Relaxed structures from a DFT study of these cases:
- an O vacancy with added 2 H near the interface of amorphous HfO2 on amorphous InGa3Zn2O8
- an O vacancy near the interface of amorphous HfO2 on amorphous InGa3Zn2O8

They can include metastable forms and reference structures, such as a clean host or a free molecule. Learned potentials proposed many of the starting structures, and made any amorphous part.

A periodic cell (Ga30H2Hf40In10O159Zn20, charge +4), relaxed in r2SCAN:
261
Lattice="11 0 0 0 11 0 0 0 25.96" pbc="T T T"
O 6.316 8.396 0.002
Ga 0.841 4.863 0.211
O 0.628 1.359 0.376
Ga 1.81 9.375 0.555
O 4.294 0.009 0.662
O 4.529 5.745 0.702
O 0.479 8.115 0.868
O 3.452 8.47 0.895
Zn 4.769 1.909 1
O 10.262 5.856 0.967
In 9.748 2.44 1.101
O 7.658 9.979 1.326
Zn 7.263 0.86 1.725
O 1.838 5.532 1.676
O 7.185 5.872 1.689
Zn 7.08 7.973 1.772
In 9.809 9.813 1.82
O 1.07 10.398 1.942
Ga 1.413 1.311 2.133
Zn 5.738 4.579 2.098
Ga 4.506 9.784 2.09
O 3.166 2.051 2.188
O 6.239 2.617 2.157
Ga 0.531 6.793 2.288
O 8.976 7.808 2.318
O 0.593 3.057 2.389
O 9.321 0.846 2.463
O 8.875 3.72 2.543
Ga 8.901 5.605 2.523
In 3.487 6.779 2.452
Zn 2.636 3.865 2.701
O 5.245 8.088 2.844
O 5.788 0.076 2.988
O 1.741 7.875 3.155
O 4.26 4.91 3.366
O 3.369 10.178 3.488
O 10.592 5.816 3.565
Zn 4.061 1.024 3.704
Zn 7.591 2.83 3.669
Ga 1.522 9.677 3.733
Ga 0.186 4.088 3.913
O 10.316 9.623 3.966
O 1.175 0.761 4.067
O 8.166 6.041 4.271
In 10.088 0.781 4.503
In 9.051 7.946 4.492
Ga 6.745 10.643 4.487
O 1.927 4.289 4.568
Ga 5.449 7.871 4.711
O 7.097 8.878 4.696
O 8.019 0.978 4.932
O 3.488 6.916 4.867
O 10.232 2.965 5.017
O 6.62 3.524 5.136
Ga 3.501 5.07 5.173
O 3.688 1.945 5.288
Ga 7.218 5.179 5.544
O 1.641 9.346 5.601
O 5.88 6.407 5.705
O 5.886 0.231 6.009
In 1.904 1.183 6.027
Ga 2.772 8.037 6.125
Zn 5.059 2.886 6.177
O 4.593 8.679 6.366
O 9.738 7.884 6.452
O 10.8 0.302 6.552
Zn 0.019 9.294 6.674
Ga 7.469 1.111 6.773
Ga 10.443 3.37 6.793
O 4.087 4.51 6.853
Ga 4.755 10.363 7.135
O 1.056 2.619 7.301
O 10.529 5.117 7.286
O 7.928 5.184 7.271
O 3.051 0.004 7.419
Zn 5.665 7.197 7.411
O 6.284 2.307 7.604
O 9.068 2.289 7.552
Ga 9.129 6.593 7.611
O 2.052 7.42 7.705
O 8.296 10.738 7.796
Ga 9.924 0.597 8.205
Zn 0.953 5.854 8.219
O 7.403 7.624 8.243
In 7.707 3.602 8.658
O 0.397 9.797 8.657
O 5.758 10.413 8.683
Ga 4.216 4.641 8.787
O 4.567 6.623 8.901
Ga 7.475 9.39 8.867
Ga 2.201 10.301 8.902
Zn 1.774 2.597 8.999
Zn 5.458 1.544 9.2
O 3.798 2.815 9.159
O 10.203 6.871 9.204
Ga 2.862 7.361 9.443
O 6.03 4.582 9.633
O 2.384 5.426 9.56
O 3.468 9.15 9.6
O 1.956 0.741 9.975
O 9.91 0.995 10.033
Ga 10.733 8.642 9.99
O 7.177 1.992 10.062
O 8.97 9.296 10.133
In 6.339 6.624 10.194
O 8.869 4.131 10.435
O 6.461 8.807 10.501
O 1.346 7.799 10.602
Ga 4.912 9.885 10.603
O 1.165 3.103 10.744
Ga 9.569 5.847 10.669
O 4.862 0.727 10.818
Ga 8.319 0.883 11.014
Zn 0.483 0.382 11.122
In 3.272 1.995 11.229
O 8.162 6.825 11.223
Ga 1.85 4.787 11.358
Zn 7.175 3.451 11.489
O 3.551 4.035 11.66
O -0.001 5.288 11.663
Ga 8.002 8.752 11.702
O 5.073 6.723 11.885
O 0.079 9.564 11.878
In 10.247 3.123 11.97
O 7.765 10.619 12.232
O 4.633 9.477 12.393
O 8.275 2.086 12.483
Ga 4.708 5.086 12.528
Ga 1.113 8.008 12.494
O 10.882 1.244 12.77
O 2.13 6.298 12.826
O 2.726 0.881 12.893
O 6.225 4.135 12.924
Zn 5.705 8.079 13.18
O 1.288 3.661 13.308
O 10.577 7.346 13.413
O 7.611 8.201 13.426
Zn 10.309 10.367 13.453
Zn 3.413 10.195 13.589
O 9.715 4.178 13.782
Hf 0.287 5.473 13.845
O 2.103 8.606 14.047
Hf 7.386 0.766 14.074
Hf 1.437 1.856 14.056
O 4.34 5.217 14.395
Zn 8.878 7.273 14.574
O 5.666 1.996 14.704
Hf 3.182 6.893 14.696
O 8.898 10.62 14.751
Hf 5.844 3.993 14.968
O 4.923 7.926 14.953
O 0.553 10.889 15.069
O 8.391 2.083 15.327
O 6.11 10.584 15.253
O 1.688 5.636 15.372
O 2.879 2.225 15.5
O 7.467 5.004 15.472
O 3.325 10.477 15.507
O 0.15 2.355 15.64
O 10.13 5.881 15.625
Hf 9.32 3.928 15.797
Hf 9.895 0.815 16.097
Hf 4.601 0.909 16.108
Hf 1.586 9.481 16.132
O 7.85 7.627 16.274
Hf 6.132 8.852 16.434
O 2.655 7.638 16.612
O 10.947 8.123 16.657
O 5.462 4.112 16.989
Hf 0.691 6.28 17.041
Hf 1.796 2.89 17.088
O 0.118 4.146 17.162
Hf 7.031 5.767 17.477
O 10.139 10.384 17.502
O 6.007 1.24 17.563
O 8.533 4.355 17.641
O 5.433 7.207 17.583
Hf 9.139 8.501 17.764
O 7.503 9.708 17.834
O 9.537 1.88 17.861
O 3.564 1.965 17.892
H 3.306 5.109 17.895
O 4.925 9.779 17.856
O 2.221 10.042 17.889
O 2.376 4.84 17.977
O 1.079 1.605 18.384
Hf 3.668 8.13 18.445
Hf 5.398 2.886 18.687
O 8.26 6.858 18.71
Hf 10.059 3.684 18.916
O 10.798 5.823 18.906
O 1.673 7.57 19.026
H 6.353 4.763 19.103
Hf 10.142 0.449 19.23
Hf 6.469 10.991 19.203
Hf 2.757 0.497 19.294
O 10.136 8.49 19.542
O 3.794 6.369 19.678
O 7.002 2.169 19.751
O 4.704 0.975 19.96
Hf 1.727 5.704 20.003
O 3.327 9.46 20.094
O 8.406 10.841 20.081
O 0.817 3.883 20.198
O 0.848 10.842 20.198
O 8.862 4.553 20.255
O 9.952 2.109 20.435
O 4.512 3.57 20.396
Hf 9.443 6.535 20.445
Hf 0.955 8.833 20.555
O 6.176 9.812 20.918
O 2.446 1.736 21.018
Hf 7.601 3.309 21.304
O 0.391 6.827 21.296
O 8.076 7.746 21.32
Hf 4.611 5.407 21.358
Hf 0.618 2.316 21.529
O 6.603 4.994 21.84
O 2.571 5.593 21.819
Hf 8.13 9.688 21.797
Hf 4.401 9.126 21.873
O 10.305 9.522 21.938
Hf 4.26 2.055 21.965
O 5.274 7.254 22.017
O 2.288 8.478 22.15
O 4.242 0.039 22.515
O 6.243 2.195 22.507
O 9.098 5.731 22.464
O 8.704 2.839 22.929
O 4.207 4 22.918
Hf 7.241 6.726 22.933
O 0.476 3.518 23.101
Hf 1.599 6.837 23.142
O 0.474 0.964 23.198
O 7.189 8.759 23.468
O 8.685 10.805 23.492
Hf 10.68 10.2 23.763
Hf 9.655 4.403 23.866
O 3.164 1.761 24.012
O 0.308 8.247 24.003
O 4.287 8.979 24.018
Hf 7.101 2.223 24.415
O 5.786 5.989 24.419
O 3.099 6.4 24.411
O 0.289 5.827 24.534
Hf 3.914 10.917 24.565
O 6.07 0.344 24.677
Hf 1.268 2.216 24.664
O 8.453 6.632 24.727
Hf 4.126 4.498 24.841
O 8.017 3.96 25.044
O 1.912 10.32 24.952
Hf 7.495 9.988 25.125
Hf 4.633 7.492 25.336
O 5.419 3.022 25.412
Hf 10.159 7.384 25.428
O 10.657 3.515 25.52
O 2.313 3.853 25.49
O 9.585 9.458 25.524
Zn 7.18 5.514 25.784
O 8.184 1.286 25.917

A periodic cell (Ga30H2Hf40In10O159Zn20, charge +2), relaxed in r2SCAN:
261
Lattice="11 0 0 0 11 0 0 0 25.96" pbc="T T T"
Ga 0.845 4.868 0.214
O 0.647 1.356 0.36
Ga 1.82 9.367 0.551
O 4.282 0.005 0.653
O 4.521 5.751 0.687
O 0.588 8.021 0.787
O 3.468 8.475 0.902
Zn 4.774 1.9 1.011
O 10.256 5.839 0.955
In 9.749 2.451 1.1
O 7.673 9.993 1.317
Zn 7.28 0.878 1.726
O 1.833 5.516 1.688
O 7.177 5.877 1.7
Zn 7.08 7.987 1.796
In 9.77 9.848 1.842
O 1.02 10.371 1.923
Ga 1.403 1.299 2.13
O 6.235 2.616 2.142
Zn 5.756 4.57 2.135
Ga 4.502 9.786 2.098
O 3.155 2.036 2.179
Ga 0.511 6.788 2.279
O 9.047 7.81 2.301
O 0.585 3.043 2.376
O 9.333 0.879 2.478
O 8.88 3.722 2.544
Ga 8.893 5.601 2.523
In 3.469 6.778 2.461
Zn 2.639 3.849 2.702
O 5.23 8.082 2.854
O 5.758 0.062 2.992
O 1.709 7.871 3.157
O 4.251 4.914 3.358
O 3.327 10.176 3.463
O 10.585 5.804 3.559
Zn 4.046 1.011 3.711
Zn 7.585 2.833 3.652
Ga 1.493 9.672 3.734
Ga 0.177 4.078 3.894
O 10.307 9.646 3.989
O 1.17 0.756 4.06
O 8.159 6.06 4.264
In 10.086 0.8 4.518
In 9.069 7.945 4.48
Ga 6.742 10.642 4.469
O 1.913 4.281 4.557
Ga 5.455 7.872 4.712
O 7.108 8.876 4.667
O 8.014 0.974 4.936
O 3.473 6.899 4.864
O 10.231 2.97 5.02
O 6.587 3.561 5.075
Ga 3.484 5.051 5.165
O 3.684 1.96 5.277
Ga 7.215 5.184 5.534
O 1.627 9.329 5.6
O 5.891 6.422 5.716
O 5.88 0.206 5.995
In 1.915 1.204 6.025
Ga 2.762 8.023 6.12
Zn 5.069 2.887 6.168
O 4.582 8.671 6.348
O 9.733 7.888 6.451
O 10.816 0.313 6.561
Zn 0.011 9.304 6.68
Ga 7.455 1.078 6.775
Ga 10.452 3.38 6.795
O 4.088 4.519 6.843
Ga 4.753 10.349 7.133
O 1.07 2.643 7.293
O 10.533 5.131 7.278
O 7.934 5.173 7.259
Zn 5.658 7.204 7.421
O 3.048 10.994 7.411
O 6.312 2.303 7.568
O 9.097 2.293 7.563
Ga 9.121 6.593 7.609
O 2.05 7.417 7.709
O 8.315 10.728 7.797
Ga 9.927 0.612 8.213
Zn 0.944 5.861 8.236
O 7.404 7.614 8.254
In 7.7 3.581 8.649
O 5.778 10.365 8.65
O 0.396 9.797 8.662
Ga 4.217 4.636 8.776
O 4.559 6.618 8.902
Ga 7.461 9.387 8.879
Ga 2.204 10.303 8.902
Zn 1.77 2.62 9.004
O 3.774 2.84 9.15
Zn 5.466 1.505 9.178
O 10.201 6.877 9.201
Ga 2.856 7.363 9.451
O 6.03 4.58 9.62
O 2.366 5.44 9.581
O 3.465 9.148 9.595
O 1.953 0.75 9.968
O 9.912 0.985 10.047
Ga 10.724 8.653 9.997
O 7.199 1.994 10.051
In 6.335 6.617 10.202
O 8.961 9.293 10.153
O 8.869 4.14 10.434
O 6.449 8.804 10.521
O 1.335 7.813 10.61
O 1.101 3.111 10.735
Ga 9.563 5.855 10.666
Ga 4.886 9.868 10.668
O 4.864 0.696 10.813
Ga 8.307 0.889 11.017
Zn 0.492 0.407 11.132
In 3.313 1.97 11.196
O 8.158 6.822 11.227
Ga 1.828 4.765 11.357
Zn 7.158 3.436 11.468
O 3.519 4.003 11.68
O 10.994 5.316 11.675
Ga 7.979 8.745 11.725
O 5.08 6.672 11.885
O 0.096 9.586 11.892
In 10.22 3.13 11.961
O 7.758 10.625 12.242
O 4.544 9.37 12.401
O 8.271 2.084 12.502
Ga 4.696 5.051 12.52
Ga 1.121 8.024 12.501
O 10.878 1.259 12.787
O 2.132 6.316 12.838
O 2.717 0.899 12.886
O 6.212 4.095 12.925
Zn 5.695 8.045 13.2
O 1.286 3.688 13.308
O 10.582 7.37 13.426
O 7.604 8.204 13.448
Zn 10.307 10.378 13.454
Zn 3.422 10.215 13.583
O 9.714 4.192 13.784
Hf 0.283 5.494 13.841
Hf 1.439 1.882 14.039
Hf 7.397 0.777 14.065
O 2.085 8.606 14.086
O 4.334 5.204 14.396
Zn 8.864 7.277 14.56
O 5.671 1.994 14.714
Hf 3.184 6.892 14.693
O 8.904 10.634 14.757
Hf 5.845 3.993 14.962
O 4.923 7.903 14.992
O 0.555 10.896 15.084
O 8.398 2.094 15.338
O 6.115 10.586 15.262
O 1.688 5.639 15.374
O 2.881 2.229 15.5
O 7.466 5.009 15.469
O 3.332 10.485 15.505
O 0.154 2.365 15.639
O 10.131 5.893 15.63
Hf 9.326 3.936 15.791
Hf 9.902 0.824 16.1
Hf 4.612 0.906 16.111
Hf 1.596 9.482 16.117
O 7.849 7.625 16.285
Hf 6.135 8.851 16.429
O 2.654 7.628 16.623
O 10.951 8.134 16.665
O 5.467 4.112 16.992
Hf 0.695 6.289 17.038
Hf 1.8 2.893 17.083
O 0.122 4.15 17.163
Hf 7.032 5.771 17.476
O 10.125 10.391 17.509
O 6.015 1.241 17.571
O 8.536 4.359 17.637
O 5.441 7.211 17.609
Hf 9.139 8.502 17.766
O 7.503 9.706 17.848
O 9.542 1.883 17.871
O 3.569 1.97 17.893
H 3.309 5.112 17.893
O 4.927 9.784 17.852
O 2.235 10.04 17.885
O 2.38 4.841 17.977
O 1.086 1.601 18.375
Hf 3.671 8.137 18.444
Hf 5.404 2.888 18.69
O 8.264 6.856 18.712
Hf 10.062 3.686 18.913
O 10.801 5.828 18.904
O 1.675 7.577 19.033
H 6.358 4.764 19.102
Hf 10.144 0.448 19.237
Hf 6.475 10.992 19.211
Hf 2.762 0.497 19.291
O 10.137 8.493 19.542
O 3.792 6.369 19.683
O 7.008 2.173 19.753
O 4.709 0.976 19.959
Hf 1.729 5.708 20
O 3.335 9.464 20.096
O 8.41 10.847 20.089
O 0.821 3.885 20.187
O 8.862 4.552 20.246
O 0.858 10.841 20.189
O 9.959 2.111 20.44
O 4.516 3.573 20.398
Hf 9.446 6.534 20.445
Hf 0.955 8.835 20.561
O 6.183 9.816 20.927
O 2.45 1.743 21.015
Hf 7.604 3.312 21.312
O 0.393 6.828 21.291
O 8.082 7.748 21.315
Hf 4.609 5.407 21.367
Hf 0.623 2.328 21.534
O 6.604 4.996 21.837
O 2.565 5.587 21.817
Hf 8.14 9.687 21.811
Hf 4.404 9.127 21.879
O 10.315 9.537 21.929
Hf 4.263 2.059 21.976
O 5.279 7.257 22.012
O 2.291 8.476 22.148
O 9.101 5.728 22.443
O 4.245 0.042 22.511
O 6.249 2.192 22.501
O 8.705 2.856 22.936
O 4.21 4.003 22.921
Hf 7.249 6.728 22.937
O 0.473 3.532 23.094
Hf 1.6 6.832 23.148
O 0.482 0.969 23.191
O 7.221 8.749 23.474
O 8.704 10.796 23.5
Hf 10.691 10.202 23.768
Hf 9.641 4.43 23.887
O 3.163 1.759 24.002
O 0.281 8.237 23.969
O 4.293 8.983 24.014
Hf 7.113 2.224 24.427
O 5.795 5.989 24.411
O 3.11 6.408 24.393
O 0.294 5.827 24.53
Hf 3.917 10.916 24.568
O 6.075 0.338 24.677
Hf 1.269 2.229 24.66
O 8.481 6.58 24.708
Hf 4.139 4.508 24.854
O 1.914 10.301 24.938
O 8.01 3.965 25.055
Hf 7.503 9.993 25.159
Hf 4.648 7.499 25.349
O 5.415 3.016 25.404
Hf 10.165 7.393 25.435
O 10.663 3.515 25.512
O 2.317 3.862 25.48
O 9.614 9.453 25.535
Zn 7.177 5.525 25.801
O 8.22 1.299 25.879
O 6.325 8.385 25.944

A periodic cell (Ga30H2Hf40In10O159Zn20, charge +4), relaxed in r2SCAN:
261
Lattice="11 0 0 0 11 0 0 0 25.96" pbc="T T T"
Ga 0.84 4.843 0.244
O 0.639 1.331 0.355
O 4.434 5.829 0.593
Ga 1.827 9.354 0.552
O 4.308 0.014 0.654
O 0.603 7.995 0.786
O 3.489 8.491 0.864
O 10.266 5.824 0.957
Zn 4.824 1.91 1.057
In 9.748 2.423 1.105
O 7.687 9.969 1.319
O 1.846 5.485 1.701
Zn 7.296 0.832 1.76
O 7.135 5.792 1.774
Zn 7.066 7.942 1.804
In 9.775 9.822 1.852
O 1.022 10.352 1.923
Ga 1.419 1.279 2.126
Ga 4.509 9.763 2.087
O 3.173 2.017 2.177
O 6.323 2.505 2.212
Ga 0.553 6.77 2.292
O 9.027 7.776 2.283
O 0.603 3.02 2.366
In 3.516 6.736 2.418
O 9.342 0.863 2.506
Ga 8.914 5.603 2.518
O 8.936 3.717 2.564
Zn 5.99 4.396 2.649
Zn 2.645 3.816 2.719
O 5.235 8.053 2.848
O 5.765 10.997 3.005
O 1.77 7.855 3.129
O 4.25 4.886 3.369
O 3.341 10.161 3.455
O 10.61 5.802 3.561
Zn 4.079 0.986 3.697
Ga 1.529 9.643 3.726
Zn 7.821 2.689 3.758
Ga 0.163 4.056 3.876
O 10.32 9.607 3.981
O 1.196 0.737 4.059
O 8.199 6.047 4.274
In 10.128 0.742 4.539
In 9.078 7.928 4.484
Ga 6.749 10.612 4.483
O 1.899 4.238 4.572
Ga 5.454 7.854 4.71
O 7.118 8.85 4.673
O 6.544 3.653 4.85
O 3.484 6.872 4.877
O 8.037 0.958 4.952
O 10.198 2.95 5.007
Ga 3.461 5.03 5.176
O 3.733 1.954 5.254
Ga 7.236 5.188 5.53
O 1.635 9.301 5.59
O 5.913 6.418 5.72
O 5.913 0.183 6.016
In 1.963 1.204 6.002
Zn 5.128 2.898 6.106
Ga 2.774 8.005 6.118
O 4.593 8.653 6.357
O 9.732 7.875 6.462
O 10.844 0.292 6.562
Zn 0.028 9.278 6.678
Ga 7.48 1.04 6.805
Ga 10.474 3.354 6.783
O 4.125 4.496 6.84
Ga 4.769 10.328 7.138
O 1.106 2.637 7.263
O 7.932 5.148 7.253
O 10.529 5.103 7.286
Zn 5.661 7.184 7.424
O 3.066 10.983 7.401
O 6.352 2.326 7.52
O 9.131 2.266 7.57
Ga 9.13 6.571 7.608
O 2.062 7.41 7.712
O 8.343 10.702 7.813
Ga 9.965 0.582 8.22
Zn 0.953 5.851 8.204
O 7.397 7.584 8.287
In 7.739 3.562 8.644
O 0.405 9.798 8.66
O 5.793 10.371 8.663
Ga 4.247 4.609 8.77
O 4.583 6.582 8.922
Ga 7.473 9.368 8.886
Ga 2.22 10.279 8.885
Zn 1.809 2.566 8.971
Zn 5.483 1.481 9.166
O 3.818 2.809 9.156
O 10.211 6.865 9.198
Ga 2.87 7.344 9.447
O 2.381 5.418 9.55
O 3.489 9.128 9.584
O 6.071 4.545 9.682
O 1.997 0.723 9.962
O 7.213 1.967 10.019
Ga 10.737 8.648 9.991
O 9.946 0.989 10.053
O 8.969 9.259 10.142
In 6.353 6.606 10.216
O 8.877 4.136 10.447
O 1.352 7.812 10.608
O 6.46 8.807 10.556
O 1.119 3.072 10.696
Ga 9.582 5.855 10.664
Ga 4.884 9.851 10.681
O 4.916 0.68 10.865
Ga 8.33 0.893 10.993
Zn 0.542 0.411 11.146
In 3.341 1.953 11.191
Ga 1.837 4.724 11.28
O 8.175 6.802 11.265
Zn 7.103 3.462 11.432
O 0.044 5.303 11.631
O 3.519 3.994 11.676
Ga 7.999 8.714 11.726
In 10.236 3.121 11.899
O 5.125 6.63 11.93
O 0.092 9.597 11.883
O 7.988 10.604 12.275
O 4.508 9.309 12.41
O 8.183 2.094 12.49
Ga 1.112 8.045 12.489
Ga 4.667 5.031 12.558
O 10.833 1.273 12.775
O 2.668 0.905 12.861
O 2.162 6.343 12.863
O 6.166 4.028 12.981
Zn 5.682 8.013 13.224
O 1.291 3.661 13.294
Zn 10.043 10.45 13.28
O 10.571 7.341 13.351
O 7.582 8.225 13.47
Zn 3.376 10.228 13.518
O 9.726 4.196 13.712
Hf 0.321 5.482 13.783
Hf 7.375 0.887 14.048
Hf 1.412 1.869 14.064
O 2.035 8.605 14.111
O 4.322 5.191 14.451
Zn 8.9 7.267 14.483
Hf 3.155 6.888 14.709
O 5.624 2.028 14.817
O 8.818 10.683 14.793
Hf 5.838 4.005 14.983
O 4.964 7.828 15.098
O 6.049 10.62 15.139
O 0.481 10.945 15.086
O 8.345 2.143 15.336
O 7.494 5.051 15.338
O 1.698 5.605 15.361
O 3.221 10.525 15.424
O 2.839 2.273 15.535
O 0.068 2.413 15.599
O 10.143 5.902 15.565
Hf 9.382 3.927 15.7
Hf 1.497 9.506 16.035
Hf 9.861 0.846 16.094
Hf 4.519 0.858 16.133
O 7.875 7.652 16.24
Hf 6.188 8.994 16.28
O 2.606 7.665 16.61
O 10.929 8.137 16.68
Hf 0.688 6.245 17.015
Hf 1.792 3.045 17.117
O 0.024 4.162 17.125
O 5.693 4.32 17.233
Hf 7.226 5.841 17.246
O 4.817 9.869 17.549
O 10.107 10.427 17.526
O 5.993 1.223 17.565
O 8.543 4.415 17.553
O 5.586 7.373 17.848
Hf 9.157 8.546 17.776
O 2.207 10.071 17.846
O 9.499 1.909 17.88
O 3.552 1.99 17.891
O 7.447 9.718 17.86
O 2.23 4.876 18.024
O 1.063 1.716 18.421
Hf 3.505 8.421 18.354
H 6.089 7.643 18.639
Hf 5.326 2.814 18.675
O 8.214 6.899 18.682
H 4.202 5.824 18.84
Hf 10.009 3.708 18.905
O 10.741 5.869 18.876
O 1.693 7.632 19.107
Hf 10.146 0.511 19.244
Hf 6.539 0.069 19.26
Hf 2.7 0.582 19.325
O 3.897 6.352 19.593
O 10.093 8.51 19.552
O 6.987 2.203 19.733
Hf 1.683 5.671 19.895
O 4.689 1.036 19.959
O 8.707 4.582 20.138
O 3.379 9.576 20.051
O 8.426 10.88 20.11
O 0.665 3.947 20.248
O 0.848 10.868 20.194
O 4.641 3.709 20.358
Hf 9.418 6.519 20.447
O 9.877 2.152 20.475
Hf 0.878 8.837 20.615
O 6.188 9.838 20.901
O 2.435 1.854 21.003
O 0.34 6.84 21.287
O 8.068 7.736 21.311
Hf 7.634 3.287 21.355
Hf 4.598 5.382 21.543
Hf 0.571 2.365 21.569
O 2.549 5.614 21.707
O 6.615 4.983 21.844
Hf 8.15 9.676 21.834
Hf 4.391 9.14 21.883
O 10.306 9.534 21.947
Hf 4.254 2.05 22.016
O 5.268 7.274 21.987
O 2.303 8.47 22.098
O 9.097 5.669 22.405
O 4.239 0.061 22.498
O 6.244 2.201 22.496
O 8.702 2.858 22.992
O 4.18 3.98 22.961
Hf 7.281 6.703 22.962
O 0.472 3.548 23.121
Hf 1.576 6.805 23.112
O 0.471 0.972 23.186
O 7.262 8.72 23.487
O 8.711 10.786 23.506
Hf 10.704 10.198 23.803
O 3.16 1.748 23.99
Hf 9.61 4.457 23.96
O 0.293 8.227 23.962
O 4.294 9.011 23.981
O 3.151 6.398 24.262
O 5.822 5.972 24.39
Hf 7.114 2.206 24.458
O 0.31 5.82 24.539
Hf 3.919 10.923 24.59
O 6.078 0.323 24.656
Hf 1.264 2.222 24.669
O 8.52 6.463 24.706
Hf 4.13 4.514 24.938
O 1.905 10.298 24.935
O 8.006 3.926 25.131
Hf 7.512 9.994 25.179
Hf 4.656 7.506 25.307
O 5.413 3.008 25.425
Hf 10.178 7.379 25.446
O 10.663 3.497 25.522
O 2.313 3.847 25.497
O 9.625 9.433 25.536
O 8.228 1.249 25.872
Zn 7.112 5.462 25.871
O 6.342 8.358 25.936
